Relaxed structures: Fm-3m Al(111) on Cmcm MgTi2O5(001)

8 cells of Al(111) on 3 of MgTi2O5(001), with [3-2-1] along [310]; the film is strained by −0.4% and −0.5% in the plane and +0.5% along its normal. The learned potential PET-MAD placed the film on the substrate, for up to three pairs of terminations. DFT then relaxed up to 6 Å on each side of the interface, with the rest of the substrate held and the rest of the film rigid, and the same atoms of each slab alone.

The interface (Al48Mg12O60Ti24), relaxed in r2SCAN+rVV10:
144
Lattice="5.5974 4.8526 0 -5.5974 4.8526 0 0 0 46.08" pbc="T T F"
O -1.865 2.626 6.955
O 1.867 2.626 6.955
O 0.001 7.479 6.955
Mg 0 2.023 7.08
Mg -1.866 6.875 7.08
Mg 1.865 6.875 7.08
O -0.001 0.435 8.171
O -1.867 5.288 8.171
O 1.864 5.288 8.171
Ti -1.867 3.538 8.649
Ti 1.865 3.538 8.649
Ti -0.001 8.39 8.649
O -0.002 3.073 8.806
O -1.867 7.925 8.806
O 1.864 7.925 8.806
Ti 0.002 1.262 10.049
O -1.867 1.778 9.982
O 1.865 1.778 9.982
Ti -1.864 6.115 10.049
Ti 1.868 6.115 10.049
O -0.001 6.631 9.982
O -1.865 4.399 10.493
O 1.866 4.399 10.493
O 0 9.252 10.493
O 0 2.116 11.854
Mg -1.866 2.945 11.854
Mg 1.866 2.945 11.854
O -1.866 6.968 11.854
O 1.866 6.968 11.854
Mg 0 7.798 11.854
O -1.866 4.396 13.213
O 1.866 4.396 13.213
O 0 9.249 13.213
Ti 0 1.293 13.679
O -1.866 1.808 13.723
O 1.866 1.808 13.723
Ti -1.866 6.145 13.679
Ti 1.866 6.145 13.679
O 0 6.661 13.723
O 0 3.044 14.968
Ti -1.866 3.56 15.012
Ti 1.866 3.56 15.012
O -1.866 7.897 14.968
O 1.866 7.897 14.968
Ti 0 8.412 15.012
O 0 0.456 15.478
O -1.866 5.309 15.478
O 1.866 5.309 15.478
Mg 0 1.907 16.838
O -1.866 2.737 16.838
O 1.866 2.737 16.838
Mg -1.866 6.76 16.838
Mg 1.866 6.76 16.838
O 0 7.589 16.838
O 0 0.456 18.198
O -1.866 5.309 18.198
O 1.866 5.309 18.198
O 0 3.044 18.708
Ti -1.866 3.56 18.664
Ti 1.866 3.56 18.664
O -1.866 7.897 18.708
O 1.866 7.897 18.708
Ti 0 8.412 18.664
Ti 0 1.293 19.997
O -1.866 1.808 19.953
O 1.866 1.808 19.953
Ti -1.866 6.145 19.997
Ti 1.866 6.145 19.997
O 0 6.661 19.953
O -1.866 4.396 20.463
O 1.866 4.396 20.463
O 0 9.249 20.463
Mg -1.857 2.935 21.803
Mg 1.853 2.929 21.793
O -1.879 6.96 21.847
O 1.879 6.955 21.829
Mg 0.007 7.775 21.79
O 0.001 2.094 21.852
O 0.081 9.254 23.145
O -1.868 4.399 23.174
O 1.835 4.397 23.169
Ti -0.009 1.233 23.699
O -1.843 1.83 23.703
Ti -1.856 6.135 23.68
Ti 1.875 6.17 23.68
O 0.011 6.652 23.665
O 1.837 1.756 23.769
Ti 1.909 3.494 24.847
Ti -1.864 3.481 24.892
O -1.879 7.863 24.867
O 1.876 7.953 24.855
Ti -0.007 8.305 24.863
O 0.051 2.99 25.243
O -0.348 0.387 25.469
O -1.633 5.294 25.469
O 1.854 5.327 25.453
Al 0.241 2.932 27.193
Al 4.6 5.304 27.208
Al -1.206 5.398 27.24
Al 1.722 5.38 27.261
Al -2.493 2.917 27.61
Al 3.027 2.957 27.56
Al 0.275 7.743 27.62
Al -3.911 5.392 27.681
Al 0.292 4.516 29.637
Al -1.07 2.102 29.731
Al 3.081 4.556 29.733
Al 1.677 2.16 29.817
Al -2.472 4.515 29.797
Al -1.126 6.937 29.773
Al 1.695 6.935 29.788
Al 0.253 9.373 29.788
Al 0.293 1.276 32.037
Al -3.905 3.703 32.037
Al -1.106 3.703 32.037
Al 1.693 3.703 32.037
Al -2.506 6.129 32.037
Al 0.293 6.129 32.037
Al 3.092 6.129 32.037
Al -1.106 8.555 32.037
Al -2.506 2.894 34.346
Al 0.293 2.894 34.346
Al 3.092 2.894 34.346
Al -3.905 5.32 34.346
Al -1.106 5.32 34.346
Al 1.693 5.32 34.346
Al 4.491 5.32 34.346
Al 0.293 7.746 34.346
Al -1.103 2.085 36.65
Al 1.696 2.085 36.65
Al -2.502 4.512 36.65
Al 0.296 4.512 36.65
Al 3.095 4.512 36.65
Al -1.103 6.938 36.65
Al 1.696 6.938 36.65
Al 0.296 9.364 36.65
Al 0.295 1.273 38.975
Al -3.903 3.699 38.975
Al -1.104 3.699 38.975
Al 1.694 3.7 38.975
Al -2.504 6.126 38.975
Al 0.295 6.126 38.975
Al 3.094 6.126 38.975
Al -1.104 8.552 38.975

The strained slab of Fm-3m Al(111) alone (Al48), relaxed in r2SCAN+rVV10:
48
Lattice="5.5974 4.8526 0 -5.5974 4.8526 0 0 0 25.6" pbc="T T F"
Al -2.519 3.007 7.048
Al 0.279 3.007 7.048
Al 3.078 3.007 7.048
Al -3.919 5.433 7.048
Al -1.12 5.433 7.048
Al 1.679 5.434 7.048
Al 4.477 5.434 7.048
Al 0.279 7.86 7.048
Al -1.121 2.153 9.352
Al 1.678 2.153 9.352
Al -2.52 4.58 9.352
Al 0.279 4.58 9.352
Al 3.077 4.58 9.352
Al -1.121 7.006 9.352
Al 1.678 7.006 9.352
Al 0.279 9.432 9.352
Al 0.278 1.349 11.646
Al -3.92 3.775 11.646
Al -1.121 3.775 11.646
Al 1.677 3.775 11.646
Al -2.521 6.201 11.646
Al 0.278 6.201 11.646
Al 3.077 6.201 11.646
Al -1.121 8.627 11.646
Al -2.521 2.966 13.954
Al 0.278 2.966 13.954
Al 3.077 2.966 13.954
Al -3.92 5.392 13.954
Al -1.121 5.392 13.954
Al 1.677 5.392 13.954
Al 4.476 5.392 13.954
Al 0.278 7.819 13.954
Al -1.118 2.158 16.258
Al 1.68 2.158 16.258
Al -2.518 4.584 16.258
Al 0.281 4.584 16.258
Al 3.08 4.584 16.258
Al -1.118 7.01 16.258
Al 1.68 7.01 16.258
Al 0.281 9.437 16.258
Al 0.28 1.345 18.584
Al -3.918 3.772 18.584
Al -1.12 3.772 18.584
Al 1.679 3.772 18.584
Al -2.519 6.198 18.584
Al 0.28 6.198 18.584
Al 3.078 6.198 18.584
Al -1.12 8.624 18.584

The interface (Al48Mg12O60Ti24), relaxed in r2SCAN+rVV10:
144
Lattice="5.5974 4.8526 0 -5.5974 4.8526 0 0 0 46.08" pbc="T T F"
O -1.867 4.427 6.694
O 1.865 4.427 6.694
O -0.001 9.279 6.694
O -1.866 1.772 7.173
O 1.866 1.772 7.173
O 0 6.624 7.173
Ti -0.002 1.22 7.343
Ti -1.868 6.073 7.343
Ti 1.864 6.073 7.343
O 0 3.031 8.434
Ti -1.867 3.481 8.356
Ti 1.864 3.481 8.356
O -1.866 7.883 8.434
O 1.866 7.883 8.434
Ti -0.001 8.333 8.356
O -0.001 0.427 8.982
O -1.867 5.279 8.982
O 1.865 5.279 8.982
Mg 0 1.929 10.34
O -1.866 2.743 10.288
O 1.866 2.743 10.288
Mg -1.866 6.781 10.34
Mg 1.865 6.782 10.34
O 0 7.596 10.288
O 0 0.456 11.664
O -1.866 5.309 11.664
O 1.866 5.309 11.664
Ti -1.866 3.56 12.13
Ti 1.866 3.56 12.13
Ti 0 8.412 12.13
O 0 3.044 12.174
O -1.866 7.897 12.174
O 1.866 7.897 12.174
O -1.866 1.808 13.419
O 1.866 1.808 13.419
O 0 6.661 13.419
Ti 0 1.293 13.463
Ti -1.866 6.145 13.463
Ti 1.866 6.145 13.463
O -1.866 4.396 13.929
O 1.866 4.396 13.929
O 0 9.249 13.929
O 0 2.116 15.289
Mg -1.866 2.945 15.289
Mg 1.866 2.945 15.289
O -1.866 6.968 15.289
O 1.866 6.968 15.289
Mg 0 7.798 15.289
O -1.866 4.396 16.648
O 1.866 4.396 16.648
O 0 9.249 16.648
Ti 0 1.293 17.114
Ti -1.866 6.145 17.114
Ti 1.866 6.145 17.114
O -1.866 1.808 17.158
O 1.866 1.808 17.158
O 0 6.661 17.158
O 0 3.044 18.403
Ti -1.866 3.56 18.447
Ti 1.866 3.56 18.447
O -1.866 7.897 18.403
O 1.866 7.897 18.403
Ti 0 8.412 18.447
O 0 0.456 18.913
O -1.866 5.309 18.913
O 1.866 5.309 18.913
Mg 0 1.909 20.27
O -1.865 2.746 20.313
O 1.862 2.747 20.295
Mg -1.865 6.75 20.283
Mg 1.867 6.762 20.27
O 0.005 7.599 20.295
O 0.009 0.482 21.658
O -1.865 5.287 21.674
O 1.858 5.335 21.658
Ti -1.865 3.533 22.121
Ti 1.877 3.582 22.076
O -1.865 7.942 22.141
Ti -0.01 8.434 22.076
O 0.002 3.063 22.192
O 1.866 7.915 22.192
O 1.895 1.832 23.373
Ti -1.865 6.096 23.439
O -0.027 6.685 23.373
Ti 0.022 1.327 23.454
O -1.865 1.834 23.49
Ti 1.846 6.18 23.454
O 1.877 4.451 23.931
O -0.01 9.304 23.931
O -1.865 4.396 24.009
Mg 1.944 2.974 25.111
Mg -0.076 7.826 25.111
O 0.135 2.09 25.33
Mg -1.864 2.874 25.29
O -1.865 6.933 25.289
O 1.734 6.942 25.33
Al 0.588 1.722 27.124
Al -1.864 6.617 27.112
Al 1.281 6.574 27.124
Al 2.304 4.105 27.812
Al -3.265 4.326 27.792
Al -0.463 4.326 27.792
Al -0.435 8.957 27.812
Al -1.864 1.854 28.057
Al 0.905 3.375 30.012
Al 3.734 3.378 30.04
Al -3.254 5.862 30.024
Al -0.473 5.862 30.024
Al 0.965 8.228 30.012
Al -0.424 0.933 30.081
Al -1.864 3.471 30.116
Al 2.294 5.786 30.081
Al -0.464 2.567 32.338
Al 2.335 2.567 32.338
Al -4.662 4.993 32.338
Al -1.863 4.994 32.338
Al 0.935 4.994 32.338
Al 3.734 4.994 32.338
Al -0.464 7.42 32.338
Al 2.335 7.42 32.338
Al -1.863 1.758 34.646
Al 0.935 1.758 34.646
Al -3.263 4.185 34.646
Al -0.464 4.185 34.646
Al 2.335 4.185 34.646
Al -1.863 6.611 34.646
Al 0.935 6.611 34.646
Al -0.464 9.037 34.646
Al -0.461 0.95 36.951
Al -1.86 3.376 36.951
Al 0.938 3.376 36.951
Al 3.737 3.376 36.951
Al -3.26 5.802 36.951
Al -0.461 5.802 36.951
Al 2.338 5.803 36.951
Al 0.938 8.229 36.951
Al -0.462 2.564 39.276
Al 2.336 2.564 39.276
Al -4.66 4.99 39.276
Al -1.862 4.99 39.276
Al 0.937 4.99 39.276
Al 3.736 4.99 39.276
Al -0.462 7.417 39.276
Al 2.336 7.417 39.276
